Relaxed crystal structures

K2HgSn (P63/mmc), relaxed in r2SCAN+rVV10:
{"group": "P6_3/mmc", "cell": {"a": 5.181, "c": 11.857}, "sites": [["Hg", "2b", 0, 0, 0.25], ["Sn", "2c", "1/3", "2/3", 0.25], ["K", "4f", "1/3", "2/3", 0.5884]]}

K2HgSn (P63/mmc), relaxed in r2SCANh:
{"group": "P6_3/mmc", "cell": {"a": 5.195, "c": 12.159}, "sites": [["Hg", "2b", 0, 0, 0.25], ["Sn", "2c", "1/3", "2/3", 0.25], ["K", "4f", "1/3", "2/3", 0.5908]]}

K6Hg3PbSn2 (Cmcm), relaxed in r2SCAN+rVV10:
{"group": "Cmcm", "cell": {"a": 15.653, "b": 9.037, "c": 11.851}, "sites": [["Hg", "4c", 0, 0.9943, 0.25], ["Hg", "8g", 0.3303, 0.0029, 0.25], ["Pb", "4c", 0, 0.333, 0.25], ["Sn", "8g", 0.3332, 0.3334, 0.25], ["K", "8f", 0, 0.6652, 0.0899], ["K", "16h", 0.334, 0.6674, 0.0881]]}

Na2HgSn (P63/mmc), relaxed in r2SCAN+rVV10:
{"group": "P6_3/mmc", "cell": {"a": 4.963, "c": 9.944}, "sites": [["Hg", "2b", 0, 0, 0.25], ["Sn", "2c", "1/3", "2/3", 0.25], ["Na", "4f", "1/3", "2/3", 0.5838]]}

Rb6Hg3PbSn2 (Cmcm), relaxed in r2SCAN+rVV10:
{"group": "Cmcm", "cell": {"a": 15.909, "b": 9.186, "c": 12.754}, "sites": [["Hg", "4c", 0, 0.9941, 0.25], ["Hg", "8g", 0.3301, 0.0029, 0.25], ["Pb", "4c", 0, 0.333, 0.25], ["Sn", "8g", 0.3332, 0.3335, 0.25], ["Rb", "8f", 0, 0.6652, 0.0902], ["Rb", "16h", 0.334, 0.6674, 0.0886]]}

K4Na2Hg3PbSn2 (Cmcm), relaxed in r2SCAN+rVV10:
{"group": "Cmcm", "cell": {"a": 15.402, "b": 8.901, "c": 11.468}, "sites": [["Hg", "4c", 0, 0.9827, 0.25], ["Hg", "8g", 0.3311, 0.0041, 0.25], ["Pb", "4c", 0, 0.3365, 0.25], ["Sn", "8g", 0.3355, 0.3295, 0.25], ["Na", "8f", 0, 0.6508, 0.1057], ["K", "16h", 0.3386, 0.6707, 0.082]]}

K5Hg3Sn2Bi (Cmc21), relaxed in r2SCAN+rVV10:
{"group": "Cmc2_1", "cell": {"a": 15.554, "b": 8.741, "c": 11.578}, "sites": [["Hg", "4a", 0, 1.0035, 0.25], ["Hg", "8b", 0.3251, 0.0342, 0.2413], ["Bi", "4a", 0, 0.3669, 0.2705], ["Sn", "8b", 0.3324, 0.361, 0.228], ["K", "4a", 0, 0.6683, 0.0855], ["K", "8b", 0.3672, 0.7153, 0.047], ["K", "8b", 0.331, 0.6891, 0.4079]]}

K5NaHg3PbSn2 (C2/m), relaxed in r2SCAN+rVV10:
{"group": "C2/m", "cell": {"a": 8.96, "b": 15.525, "c": 11.639, "beta": 90.02}, "sites": [["Hg", "4i", 0.9878, 0, 0.2371], ["Hg", "8j", 0.0047, 0.3312, 0.2387], ["Pb", "4i", 0.3349, 0, 0.2409], ["Sn", "8j", 0.3323, 0.3342, 0.2465], ["Na", "4i", 0.652, 0, 0.1032], ["K", "4i", 0.665, 0, 0.41], ["K", "8j", 0.6716, 0.338, 0.077], ["K", "8j", 0.6674, 0.3343, 0.4067]]}

K5NaHg3PbSn2 (Ama2), relaxed in r2SCAN+rVV10:
{"group": "Ama2", "cell": {"a": 19.398, "b": 8.263, "c": 10.597}, "sites": [["Hg", "4a", 0, 0, 0], ["Hg", "8c", 0.1673, -0.0088, -0.0104], ["Pb", "4b", 0.25, 0.7063, -0.0288], ["Sn", "8c", 0.0868, 0.2684, -0.0099], ["Na", "4b", 0.25, 0.3238, 0.1592], ["K", "4b", 0.25, 0.3311, 0.8084], ["K", "8c", 0.0851, 0.6425, 0.1623], ["K", "8c", 0.0821, 0.6515, 0.8165]]}

K5NaHg3PbSn2 (Amm2), relaxed in r2SCAN+rVV10:
{"group": "Amm2", "cell": {"a": 19.39, "b": 10.617, "c": 8.247}, "sites": [["Pb", "2a", 0, 0, 0.712], ["Na", "4d", 0, 0.171, 0.3445], ["Hg", "4c", 0.0798, 0, 0.0044], ["Sn", "4c", 0.1546, 0, 0.2923], ["K", "8f", 0.1615, 0.1759, 0.6643], ["Hg", "4c", 0.2427, 0, 0.0234], ["Sn", "4c", 0.3293, 0, 0.7555], ["K", "8f", 0.3284, 0.1711, 0.3702], ["Hg", "4c", 0.4143, 0, 0.0258], ["Pb", "2b", 0.5, 0, 0.306], ["K", "4e", 0.5, 0.1725, 0.6845]]}
